Relaxed structures from a DFT study of an O vacancy near the interface of HfO2/SiO2 on Si(110)

They can include metastable forms and reference structures, such as a clean host or a free molecule. Learned potentials proposed many of the starting structures, and made any amorphous part.

A periodic cell (H4Hf34O129Si122, charge +1, net moment 1 μB), relaxed in r2SCAN:
289
Lattice="10.8885 0 0 0 11.549 0 -0.6497 0.8591 35.8661" pbc="T T T"
Si 2.381 5.866 0.145
Si 8.001 6.006 0.237
Si 6.686 7.978 0.226
Si 2.529 9.875 0.232
Si 6.742 3.966 0.309
Si 1.163 7.923 0.3
Si 7.879 10.039 0.3
Si 2.559 2.145 0.43
Si 1.208 0.234 0.529
Si 6.476 0.381 0.491
Si 8.082 2.051 0.475
Si 1.083 3.953 0.499
Si 3.906 5.971 2.055
Si 5.334 4.076 2.239
Si 9.314 5.987 2.238
Si 5.284 7.917 2.154
Si 3.867 9.811 2.206
Si 9.305 9.861 2.236
Si 3.909 2.189 2.339
Si 10.7 7.924 2.26
Si 5.161 0.216 2.375
Si 10.743 0.177 2.423
Si 9.414 2.105 2.383
Si 10.672 4.063 2.409
Si 2.57 5.994 4.086
Si 6.595 7.903 4.133
Si 6.617 0.197 4.219
Si 7.964 2.128 4.229
Si 2.521 2.167 4.234
Si 6.638 4.08 4.194
Si 7.984 6.005 4.173
Si 1.17 7.901 4.182
Si 2.546 9.806 4.18
Si 7.969 9.818 4.18
Si 1.223 0.196 4.279
Si 1.184 4.097 4.27
Si 5.258 0.212 6.13
Si 10.696 0.205 6.135
Si 3.909 2.146 6.126
Si 5.263 4.071 6.102
Si 3.894 5.989 6.066
Si 9.337 5.998 6.101
Si 5.257 7.904 6.071
Si 10.712 7.907 6.118
Si 3.913 9.827 6.111
Si 9.333 9.824 6.116
Si 9.342 2.141 6.155
Si 10.7 4.077 6.184
Si 1.194 0.208 8.009
Si 2.547 2.137 8.044
Si 6.613 4.06 8.031
Si 2.558 5.974 8.039
Si 7.959 5.996 8
Si 1.216 7.919 8.021
Si 6.584 7.906 8.007
Si 7.951 9.824 8.041
Si 6.607 0.219 8.055
Si 7.98 2.141 8.092
Si 1.187 4.061 8.106
Si 2.563 9.846 8.053
Si 9.388 6.003 9.862
Si 5.216 7.911 9.93
Si 10.707 7.939 9.909
Si 10.677 11.747 9.861
Si 3.86 2.144 9.999
Si 9.373 2.136 10.017
Si 5.27 4.031 9.965
Si 10.703 4.081 10.034
Si 3.897 5.947 10.005
Si 9.321 9.844 9.962
Si 3.885 9.854 10.028
Si 5.257 11.771 9.983
Si 7.991 5.997 11.697
Si 2.348 2.183 11.837
Si 6.793 4.009 11.776
Si 1.29 7.89 11.789
Si 6.661 7.908 11.763
Si 1.099 11.751 11.751
Si 8.012 9.842 11.937
Si 6.639 11.799 11.888
Si 8.095 2.083 12.01
Si 2.544 5.934 11.973
Si 2.525 9.886 11.999
Si 1.006 4.09 12.083
Si 10.522 7.773 13.335
Si 5.332 4.108 13.517
Si 3.792 2.354 13.601
Si 5.129 0.459 13.656
Si 9.161 5.95 13.711
Si 5.39 8.013 13.694
Si -0.136 11.786 13.712
Si 4.05 6.026 13.804
Si 4.103 9.924 13.805
Si 9.488 9.75 13.875
Si 10.473 4.046 14.122
Si 9.203 1.942 14.173
O 1.188 0.422 14.717
H 8.247 6.283 14.837
H 5.841 0.778 14.898
O 6.403 8.311 14.952
O 3.246 2.808 15.122
O 5.602 3.969 15.184
O 3.474 5.496 15.292
O 8.796 9.313 15.301
O 3.877 9.648 15.425
O 8.269 1.48 15.472
O 0.351 4.484 15.544
Si 4.08 4.045 15.847
Si 7.3 9.216 15.948
O 0.586 7.093 16.023
O 0.663 9.865 15.968
O 6.866 10.78 16.059
Si 1.222 11.399 16.221
Si 7.616 0.548 16.674
Si 0.232 5.614 16.692
Si 0.949 8.495 16.79
Si 3.458 9.853 16.957
O 2.645 11.259 16.958
O 0.377 0.856 17.14
O 9.61 5.592 17.326
O 2.489 8.568 17.274
O 4.039 3.933 17.429
O 7.227 8.501 17.37
O 6.516 1.364 17.559
O 8.748 11.573 17.708
O 1.198 5.365 17.955
O -0.045 8.601 18.023
O 4.554 9.943 18.14
Si 0.472 1.881 18.405
O 7.181 5.892 18.583
Si 8.775 5.805 18.685
O 1.97 2.215 18.983
Si 6.526 1.775 19.142
O 9.045 7.366 19.243
Hf 6.894 7.925 19.212
O 7.358 3.126 19.328
Hf 3.681 3.71 19.358
Si 10.487 8.101 19.495
Si 1.302 5.563 19.589
Hf 9.107 11.141 19.601
O -0.143 1.036 19.718
O 4.816 7.923 19.678
Si 4.257 9.497 19.703
O 5.02 2.062 19.761
O 2.879 5.585 19.867
O 7.257 0.596 20.032
O 9.08 4.952 20.023
O 0.634 6.991 20.017
O 7.717 9.603 19.958
O 2.749 9.814 20.141
O 10.371 9.493 20.289
O 0.615 4.335 20.371
O 5.078 4.794 20.437
Hf 7.054 4.551 20.68
O 5.237 10.128 20.819
O 6.75 6.712 20.994
Hf 1.618 1.476 21.09
O 3.006 2.976 21.128
Hf 4.511 6.637 21.418
O 9.008 11.308 21.636
Hf 6.914 10.753 21.716
O 3.187 12.052 21.815
Hf 10.152 4.588 21.878
Hf 4.6 2.133 21.997
O 6.398 3.098 22.046
O 3.099 7.963 22.01
O 9.575 7.483 22.123
O 0.743 11.251 22.066
Hf 2.493 10.012 22.162
Hf 9.998 9.465 22.398
O 8.147 5.032 22.456
O 5.658 12.046 22.648
O 9.417 2.861 22.668
O 7.836 9.22 22.737
O 1.005 2.251 22.81
O 3.438 5.567 22.782
Hf 7.775 7.095 22.824
O 0.551 5.535 22.921
O 0.98 8.797 23.01
O 5.639 7.413 23.083
Hf 10.143 0.932 23.259
Hf 1.8 6.971 23.446
O 3.769 2.914 23.726
Hf 7.562 2.911 23.759
O 3.782 10.025 23.765
O 8.209 0.984 23.905
O 9.869 10.596 24.024
O 6.01 4.687 24.431
Hf 4.044 4.86 24.539
Hf 4.902 8.501 24.615
O 6.265 10.167 24.616
Hf 4.923 11.706 24.585
Hf 1.903 2.355 24.743
O 8.368 6.613 24.736
O 6.032 1.89 24.813
O 3.364 7.113 24.814
O 0.162 1.285 25.03
O 3.088 0.801 25.25
O 2.1 4.326 25.259
O 0.711 6.811 25.334
Hf 8.239 10.579 25.408
O 7.963 3.507 25.656
O 9.544 9.117 25.926
Hf 7.157 5.43 26.031
O 5.893 7.095 25.985
Hf 9.8 7.277 26.108
O 8.873 12.066 26.491
O 4.523 9.242 26.583
O 5.209 11.819 26.632
O 3.921 5.431 26.65
Hf 6.456 2.329 26.758
Hf 1.769 5.711 26.808
O 1.607 2.106 26.893
Hf -0.118 12.131 27.048
O 7.35 9.942 27.105
O 4.406 2.585 27.187
O 8.573 6.138 27.347
Hf 3.233 0.832 27.417
O 6.256 4.254 27.43
O 1.731 10.871 27.364
Hf 4.483 7.357 27.455
O 0.152 4.711 27.563
O 2.466 7.576 27.595
Hf 5.693 10.246 27.935
O -0.113 7.44 27.968
Hf 1.128 9.067 28.256
Hf 4.406 4.197 28.421
O -0.512 10.479 28.43
O 6.785 1.557 28.521
O -0.432 1.802 28.494
O 2.469 4.598 28.482
Hf 1.047 3.084 28.704
O 5.342 8.527 28.939
Hf 9.776 5.692 28.991
O 4.936 6.074 29.021
O 4.265 11.463 29.029
O 2.632 1.876 29.274
O 8.255 4.647 29.74
O 8.049 11.282 29.723
Si 9.528 10.647 29.814
Si 7.3 1.143 29.987
O 0.193 4.36 30.138
O 1.748 8.997 30.064
O 4.708 3.311 30.301
O 9.281 9.16 30.297
Hf 4.1 1.167 30.603
O 8.324 2.209 30.61
Hf 5.369 7.238 30.629
O 9.76 6.742 30.67
O -0.43 11.486 30.837
O 6.021 0.914 30.942
O 7.241 7.573 31.006
Si 8.168 3.753 31.075
Si 8.803 7.921 31.188
O 3.998 8.413 31.373
Si 2.403 8.5 31.478
O 0.435 2.319 31.635
Si 0.052 3.901 31.705
Si 5.197 4.062 31.704
O 4.835 5.61 31.705
O 6.791 3.911 31.9
O 1.802 7.045 31.87
Si -0.216 0.895 32.103
O 9.39 4.077 32.117
O 3.277 11.786 32.121
O 1.101 4.668 32.664
O 8.989 8.375 32.733
O 1.988 9.506 32.664
O 4.406 3.104 32.782
O 9.274 1.101 32.89
Si 1.289 6.215 33.147
Si 2.269 11.027 33.129
O 0.844 11.781 33.114
O -0.174 6.66 33.644
Si 9.574 7.707 34.058
Si 4.327 3.062 34.41
O 2.274 6.431 34.444
Si 8.94 1.153 34.46
O 2.747 10.946 34.693
O 8.415 6.899 34.85
O 8.112 2.493 34.875
O 2.783 3.073 34.889
O 5.087 4.413 34.919
H 5.121 8.81 34.911
O 8.158 11.332 34.864
O 5.005 1.694 34.976
O 10.234 8.859 34.99
O -0.542 1.271 35.212
H -0.52 4.639 35.233

A periodic cell (H4Hf34O129Si122, charge +2), relaxed in r2SCAN:
289
Lattice="10.8885 0 0 0 11.549 0 -0.6497 0.8591 35.8661" pbc="T T T"
Si 2.348 5.889 0.132
Si 7.962 6.028 0.212
Si 6.643 7.998 0.204
Si 2.489 9.896 0.236
Si 6.708 3.984 0.276
Si 1.131 7.945 0.301
Si 7.841 10.057 0.262
Si 8.049 2.066 0.43
Si 2.514 2.168 0.403
Si 1.164 0.256 0.499
Si 6.438 0.398 0.456
Si 1.041 3.98 0.476
Si 3.87 5.993 2.036
Si 5.243 7.939 2.138
Si 5.297 4.096 2.208
Si 9.268 6.01 2.218
Si 10.653 7.946 2.246
Si 3.831 9.835 2.199
Si 9.26 9.883 2.204
Si 5.122 0.242 2.341
Si 9.368 2.128 2.35
Si 3.866 2.213 2.312
Si 10.696 0.201 2.391
Si 10.626 4.087 2.384
Si 2.526 6.018 4.062
Si 6.548 7.928 4.121
Si 7.921 9.844 4.147
Si 1.177 0.221 4.248
Si 6.571 0.224 4.186
Si 2.473 2.192 4.206
Si 7.918 2.153 4.198
Si 1.138 4.123 4.245
Si 6.592 4.103 4.168
Si 7.935 6.029 4.153
Si 1.127 7.924 4.163
Si 2.5 9.831 4.164
Si 3.847 6.015 6.043
Si 5.204 0.242 6.09
Si 10.645 0.232 6.102
Si 3.854 2.176 6.104
Si 9.294 2.169 6.126
Si 5.213 4.097 6.074
Si 9.285 6.026 6.084
Si 5.207 7.931 6.063
Si 10.663 7.932 6.094
Si 9.285 9.849 6.08
Si 3.865 9.855 6.094
Si 10.648 4.106 6.157
Si 1.139 0.236 7.98
Si 6.558 0.249 8.004
Si 2.483 2.174 8.023
Si 6.56 4.089 8.002
Si 2.51 6 8.013
Si 7.907 6.026 7.986
Si 1.169 7.945 7.996
Si 6.529 7.932 8.01
Si 7.896 9.849 7.997
Si 2.508 9.875 8.034
Si 7.927 2.172 8.061
Si 1.123 4.103 8.084
Si 10.611 11.78 9.824
Si 5.198 0.254 9.916
Si 5.224 4.055 9.939
Si 9.308 6.058 9.871
Si 5.148 7.932 9.938
Si 10.66 7.971 9.883
Si 9.265 9.863 9.913
Si 3.803 2.173 9.973
Si 9.326 2.179 9.985
Si 10.639 4.129 10.016
Si 3.838 5.967 9.986
Si 3.833 9.883 10.008
Si 6.763 4.04 11.744
Si 7.898 6.069 11.714
Si 1.042 11.779 11.705
Si 6.62 0.299 11.775
Si 2.303 2.205 11.831
Si 1.242 7.933 11.776
Si 7.898 9.852 11.844
Si 6.498 7.96 11.852
Si 8.078 2.108 11.993
Si 2.479 5.965 11.95
Si 2.479 9.942 11.983
Si 0.956 4.111 12.054
Si 10.45 7.75 13.283
Si 5.293 4.184 13.464
Si 5.186 0.533 13.562
Si 3.792 2.389 13.564
Si -0.24 11.654 13.628
Si 9.109 5.925 13.712
Si 3.958 6.062 13.802
Si 5.181 8.117 13.825
Si 9.313 9.68 13.759
Si 3.993 10.126 13.847
Si 10.428 4.007 14.079
Si 9.212 1.894 14.165
O 1.082 11.535 14.688
H 5.953 0.793 14.789
H 8.207 6.279 14.842
O 3.276 2.769 15.12
O 5.597 4.018 15.12
O 6.115 8.376 15.156
O 8.604 9.25 15.177
O 3.406 5.464 15.275
O 8.35 1.435 15.516
O 0.303 4.397 15.512
O 3.667 10.398 15.485
Si 4.088 4.043 15.806
Si 7.198 9.242 15.993
O 6.852 10.822 16.137
O 0.597 6.949 16.166
Si 0.896 11.181 16.218
O 0.372 9.654 16.338
Si 7.719 0.519 16.738
Si 0.129 5.456 16.711
Si 1.086 8.288 16.933
O 2.685 8.558 16.924
O 0.352 0.971 16.976
Si 3.424 9.999 17.01
O 9.466 5.495 17.224
O 4.129 3.942 17.386
O 7.251 8.555 17.432
O 2.19 11.162 17.38
O 6.69 1.373 17.662
O 8.866 11.455 17.719
O 0.922 5.039 18.042
O 4.524 10.124 18.159
Si 1.324 0.934 18.289
O 0.716 8.166 18.46
Si 8.817 5.799 18.665
O 7.221 5.942 18.68
O 2.316 2.016 18.859
O 9.224 7.37 19.114
Si 6.706 1.793 19.236
Hf 3.909 3.745 19.322
Hf 7.003 7.973 19.284
O 7.452 3.195 19.386
O 0.412 0.492 19.553
Si 1.198 5.164 19.648
Hf 9.268 10.976 19.611
O 2.771 5.357 19.732
Si -0.208 7.843 19.724
O 4.944 8.083 19.735
O 5.187 2.054 19.836
Si 4.44 9.682 19.776
O 9.17 4.975 20.015
O 7.927 9.577 20.026
O 7.518 0.654 20.111
O 2.929 9.956 20.229
O 0.48 6.497 20.338
O 5.148 4.969 20.399
O -0.342 9.299 20.407
O 0.611 3.87 20.461
Hf 7.123 4.648 20.699
O 5.512 10.325 20.777
Hf 1.657 1.615 21.097
O 3.095 3.03 21.055
O 6.868 6.818 21.072
Hf 4.638 6.774 21.515
O 9.26 11.293 21.603
O 3.178 0.611 21.867
Hf 10.197 4.571 21.933
Hf 7.127 10.996 21.902
Hf 4.631 2.184 22.014
O 3.15 8.012 22.017
O 6.41 3.2 22.07
Hf 2.515 10.093 22.215
O 0.804 11.31 22.191
O 9.657 7.517 22.252
O 8.212 5.094 22.439
Hf 10.104 9.496 22.521
O 5.612 0.559 22.683
O 1.019 2.314 22.834
O 9.417 2.899 22.797
O 3.544 5.608 22.765
Hf 7.865 7.134 22.923
O 7.961 9.343 22.874
O 0.64 5.465 22.957
O 5.721 7.467 23.149
O 1.065 8.818 23.092
Hf 10.196 0.964 23.268
O 8.074 0.847 23.528
Hf 1.847 6.963 23.453
O 3.806 2.944 23.748
Hf 7.535 2.898 23.782
O 3.769 10.049 23.806
O 9.978 10.707 24.136
O 6.056 4.635 24.458
Hf 4.098 4.887 24.546
O 6.227 10.199 24.585
Hf 4.86 11.739 24.59
Hf 4.914 8.539 24.682
Hf 1.904 2.416 24.765
O 8.418 6.4 24.756
O 3.393 7.109 24.822
O 6.102 1.833 24.88
O 0.112 1.445 25.05
O 3.039 0.832 25.242
O 2.165 4.374 25.265
O 0.761 6.812 25.328
Hf 8.185 10.52 25.316
O 9.318 8.904 25.626
O 7.99 3.443 25.674
O 5.937 7.088 25.996
Hf 7.168 5.367 26.091
Hf 9.822 7.172 26.102
O 8.791 12.114 26.338
O 4.571 9.254 26.605
O 5.129 11.774 26.62
O 4.008 5.438 26.663
Hf 6.52 2.216 26.813
Hf 1.842 5.744 26.815
O 1.618 2.148 26.891
Hf -0.205 12.19 26.997
O 7.371 9.986 27.071
O 4.46 2.537 27.253
O 1.675 10.897 27.337
Hf 3.191 0.824 27.434
O 8.575 6.112 27.382
O 6.352 4.13 27.51
Hf 4.543 7.397 27.489
O 0.187 4.81 27.562
O 2.501 7.592 27.621
O -0.148 7.534 27.947
Hf 5.76 10.341 27.989
Hf 1.13 9.096 28.264
O -0.502 1.899 28.398
Hf 4.457 4.2 28.414
O 10.31 10.529 28.363
O 6.723 1.142 28.485
O 2.505 4.58 28.462
Hf 1.051 3.106 28.684
O 5.395 8.577 28.945
Hf 9.784 5.701 29.025
O 5.025 6.085 29.015
O 4.189 11.45 29.045
O 2.567 1.861 29.289
O 8.265 4.643 29.741
Si 9.565 10.635 29.816
O 8.032 11.14 29.899
Si 7.252 1.01 30.019
O 0.193 4.346 30.136
O 1.768 9.025 30.064
O 4.706 3.3 30.284
O 9.507 9.124 30.294
O 8.248 2.175 30.477
Hf 4.044 1.164 30.613
Hf 5.43 7.257 30.626
O 9.785 6.711 30.716
O -0.391 11.549 30.765
O 7.306 7.658 30.927
O 5.965 0.873 30.968
Si 8.151 3.698 31.038
Si 8.869 7.945 31.183
O 4.014 8.39 31.348
Si 2.421 8.491 31.469
O 0.47 2.312 31.665
Si 0.048 3.883 31.707
Si 5.202 4.051 31.69
O 4.907 5.613 31.682
O 1.8 7.04 31.847
O 6.788 3.839 31.885
Si -0.213 0.89 32.091
O 9.372 3.989 32.085
O 3.234 11.794 32.132
O 1.063 4.686 32.668
O 8.981 8.419 32.725
O 2.023 9.479 32.675
O 9.251 1.096 32.837
O 4.366 3.12 32.755
Si 1.263 6.237 33.135
Si 2.247 11.007 33.14
O 0.798 11.716 33.104
O -0.197 6.698 33.624
Si 9.552 7.74 34.054
Si 8.909 1.161 34.414
Si 4.284 3.081 34.386
O 2.246 6.455 34.432
O 2.719 10.955 34.702
O 8.083 2.502 34.832
O 8.383 6.93 34.828
O 8.122 11.344 34.823
O 4.962 1.712 34.944
O 2.74 3.095 34.862
O 5.048 4.433 34.887
H 5.07 8.825 34.895
O 10.204 8.889 34.989
O -0.569 1.28 35.162
H -0.563 4.673 35.21

A periodic cell (H4Hf34O129Si122), relaxed in r2SCAN:
289
Lattice="10.8885 0 0 0 11.549 0 -0.6497 0.8591 35.8661" pbc="T T T"
Si 2.375 5.867 0.147
Si 6.683 7.982 0.239
Si 2.526 9.877 0.229
Si 6.737 3.971 0.327
Si 7.998 6.008 0.251
Si 1.155 7.926 0.299
Si 7.872 10.046 0.314
Si 2.557 2.148 0.438
Si 1.207 0.235 0.542
Si 6.468 0.388 0.503
Si 8.078 2.055 0.49
Si 1.078 3.954 0.507
Si 3.897 5.974 2.064
Si 5.276 7.919 2.164
Si 3.857 9.814 2.213
Si 9.301 9.865 2.25
Si 5.327 4.078 2.254
Si 9.31 5.99 2.251
Si 10.697 7.928 2.265
Si 5.153 0.219 2.386
Si 10.743 0.179 2.442
Si 9.41 2.106 2.397
Si 3.9 2.191 2.353
Si 10.668 4.065 2.42
Si 2.563 5.997 4.099
Si 6.587 7.905 4.144
Si 6.609 0.198 4.232
Si 7.958 2.128 4.242
Si 6.631 4.081 4.208
Si 7.977 6.007 4.185
Si 1.161 7.904 4.192
Si 2.54 9.808 4.193
Si 7.964 9.821 4.194
Si 1.215 0.197 4.306
Si 2.514 2.167 4.25
Si 1.177 4.098 4.284
Si 5.253 0.211 6.147
Si 3.903 2.144 6.144
Si 5.256 4.071 6.118
Si 3.886 5.991 6.082
Si 9.326 5.999 6.116
Si 5.251 7.906 6.083
Si 10.703 7.909 6.128
Si 3.904 9.828 6.127
Si 9.322 9.826 6.136
Si 10.688 0.205 6.168
Si 9.332 2.14 6.172
Si 10.691 4.077 6.198
Si 6.604 4.058 8.048
Si 7.95 5.996 8.017
Si 1.202 7.922 8.033
Si 6.575 7.909 8.019
Si 1.181 0.206 8.053
Si 6.596 0.217 8.078
Si 2.539 2.134 8.062
Si 7.972 2.138 8.111
Si 1.179 4.057 8.117
Si 2.544 5.977 8.053
Si 2.552 9.845 8.072
Si 7.946 9.827 8.067
Si 9.392 5.998 9.868
Si 5.203 7.912 9.937
Si 10.704 7.939 9.928
Si 10.683 11.744 9.929
Si 3.843 2.141 10.021
Si 9.364 2.128 10.039
Si 5.246 4.034 9.973
Si 10.697 4.074 10.045
Si 3.879 5.952 10.019
Si 9.317 9.847 9.992
Si 5.24 11.767 10.006
Si 3.866 9.852 10.053
Si 8 5.989 11.701
Si 6.681 7.9 11.738
Si 6.774 4.019 11.769
Si 1.268 7.883 11.812
Si 2.332 2.184 11.864
Si 1.085 11.75 11.853
Si 6.61 11.787 11.918
Si 8.052 2.088 12.008
Si 2.532 5.934 11.995
Si 8.009 9.845 11.969
Si 2.51 9.872 12.034
Si 0.989 4.089 12.098
Si 10.519 7.78 13.385
Si 5.33 4.102 13.522
Si 3.785 2.355 13.619
Si 5.089 0.439 13.692
Si 9.148 5.955 13.722
Si 5.43 7.99 13.665
Si 4.059 6.026 13.813
Si 4.117 9.871 13.814
Si -0.197 11.83 13.804
Si 9.491 9.763 13.915
Si 10.449 4.047 14.131
Si 9.129 1.973 14.168
H 8.216 6.27 14.838
O 0.969 0.584 14.945
H 5.791 0.787 14.928
O 6.478 8.304 14.887
O 3.249 2.829 15.13
O 5.612 3.969 15.183
O 3.501 5.511 15.308
O 8.819 9.334 15.349
O 8.182 1.502 15.446
O 3.958 9.435 15.409
O 0.367 4.478 15.519
Si 4.095 4.053 15.864
Si 7.302 9.217 15.942
O 0.763 9.796 15.856
O 0.626 7.052 15.989
O 6.84 10.774 16.034
Si 1.222 11.328 16.32
Si 7.564 0.558 16.662
Si 0.258 5.582 16.692
Si 0.978 8.459 16.747
O 2.783 11.239 16.723
Si 3.5 9.803 16.907
O 9.64 5.599 17.326
O 7.191 8.488 17.348
O 2.493 8.566 17.303
O 4.058 3.933 17.442
O 6.454 1.36 17.544
O 0.492 11.932 17.598
O 8.71 11.607 17.677
O 1.249 5.391 17.943
O -0.073 8.605 17.93
O 4.566 9.929 18.111
Si 0.422 1.961 18.325
O 7.197 5.91 18.571
Si 8.789 5.809 18.678
O 1.993 2.2 19.031
Si 6.513 1.79 19.122
O 9.063 7.377 19.227
Hf 6.92 7.957 19.213
O 7.312 3.161 19.278
Hf 3.626 3.67 19.36
Si 10.499 8.144 19.425
Si 1.331 5.619 19.574
Hf 9.224 11.262 19.556
O 4.825 7.921 19.665
Si 4.259 9.491 19.671
O -0.204 1.202 19.836
O 5.008 2.05 19.767
O 2.907 5.611 19.865
O 7.749 9.64 19.912
O 7.299 0.643 20.003
O 9.079 4.955 20.02
O 0.674 7.063 19.957
O 2.754 9.804 20.12
O 10.396 9.536 20.221
O 0.638 4.415 20.377
O 5.068 4.769 20.454
Hf 7.046 4.555 20.664
O 5.246 10.144 20.764
Hf 1.614 1.491 21.047
O 6.746 6.713 20.977
O 3.009 2.995 21.171
Hf 4.5 6.618 21.375
Hf 6.947 10.759 21.62
O 9.027 11.315 21.606
O 3.194 12.048 21.796
Hf 10.156 4.595 21.865
Hf 4.61 2.113 21.977
O 6.418 3.08 22.03
O 3.101 7.958 21.998
O 0.753 11.24 22.049
O 9.57 7.495 22.082
Hf 2.499 10.019 22.134
Hf 10.001 9.472 22.34
O 8.15 5.039 22.452
O 5.685 12.023 22.629
O 9.428 2.865 22.667
O 7.82 9.227 22.68
O 1.01 2.247 22.809
O 3.426 5.57 22.776
Hf 7.774 7.108 22.795
O 0.529 5.56 22.928
O 0.978 8.797 22.982
O 5.637 7.399 23.07
Hf 10.155 0.926 23.224
Hf 1.804 6.981 23.429
O 3.783 2.905 23.728
Hf 7.579 2.908 23.738
O 3.799 10.021 23.741
O 8.236 0.99 23.915
O 9.85 10.573 23.983
O 6.013 4.692 24.416
Hf 4.043 4.844 24.512
Hf 4.905 8.492 24.584
O 6.279 10.148 24.637
Hf 4.953 11.689 24.557
Hf 1.914 2.336 24.713
O 8.365 6.668 24.728
O 6.046 1.885 24.798
O 3.356 7.12 24.816
O 0.183 1.237 25.013
O 3.111 0.787 25.237
O 2.095 4.312 25.243
O 0.703 6.817 25.34
Hf 8.261 10.583 25.395
O 7.968 3.515 25.642
Hf 7.163 5.439 26.001
O 5.891 7.093 25.978
O 9.616 9.17 25.964
Hf 9.8 7.311 26.101
O 8.876 12.065 26.493
O 3.916 5.422 26.634
O 4.516 9.237 26.57
O 5.232 11.82 26.621
Hf 6.465 2.338 26.735
Hf 1.77 5.699 26.778
O 1.614 2.093 26.877
Hf -0.108 12.116 27.032
O 7.368 9.916 27.097
O 4.413 2.578 27.18
O 8.58 6.142 27.33
Hf 3.247 0.822 27.388
O 6.252 4.268 27.402
Hf 4.474 7.351 27.431
O 1.737 10.861 27.354
O 0.153 4.705 27.552
O 2.457 7.565 27.587
Hf 5.7 10.23 27.9
O -0.126 7.443 27.977
Hf 1.128 9.061 28.243
Hf 4.409 4.195 28.4
O -0.499 10.479 28.445
O 6.803 1.603 28.516
O -0.422 1.79 28.483
O 2.471 4.591 28.466
Hf 1.053 3.076 28.68
O 5.334 8.522 28.926
Hf 9.781 5.695 28.967
O 4.93 6.073 29.008
O 4.278 11.456 29.011
O 2.633 1.865 29.262
O 8.257 4.649 29.725
O 8.056 11.299 29.703
Si 9.528 10.653 29.816
Si 7.307 1.159 29.973
O 0.197 4.352 30.126
O 1.746 8.996 30.058
O 4.698 3.309 30.297
O 9.263 9.174 30.313
Hf 4.101 1.159 30.575
O 8.332 2.212 30.62
Hf 5.363 7.24 30.607
O 9.757 6.743 30.657
O 6.025 0.924 30.925
O -0.438 11.488 30.852
O 7.234 7.566 31
Si 8.169 3.762 31.063
Si 8.796 7.915 31.18
O 3.995 8.412 31.372
Si 2.401 8.506 31.471
O 0.43 2.323 31.651
Si 0.05 3.907 31.693
Si 5.192 4.066 31.692
O 4.828 5.614 31.693
O 6.788 3.92 31.885
O 1.793 7.057 31.878
Si -0.22 0.901 32.112
O 9.389 4.092 32.109
O 3.276 11.798 32.116
O 1.098 4.674 32.658
O 8.977 8.356 32.734
O 1.99 9.517 32.657
O 4.412 3.122 32.792
O 9.271 1.106 32.906
Si 1.285 6.217 33.147
Si 2.27 11.037 33.123
O 0.842 11.788 33.125
O -0.177 6.655 33.657
Si 9.567 7.701 34.059
Si 4.328 3.074 34.414
O 2.269 6.428 34.449
Si 8.934 1.158 34.473
O 2.745 10.95 34.692
O 8.107 2.498 34.89
O 2.783 3.081 34.899
O 5.083 4.423 34.936
O 8.412 6.897 34.864
H 5.122 8.813 34.921
O 8.149 11.338 34.877
O 5.004 1.706 34.986
O 10.225 8.858 34.989
O -0.553 1.273 35.235
H -0.527 4.636 35.243
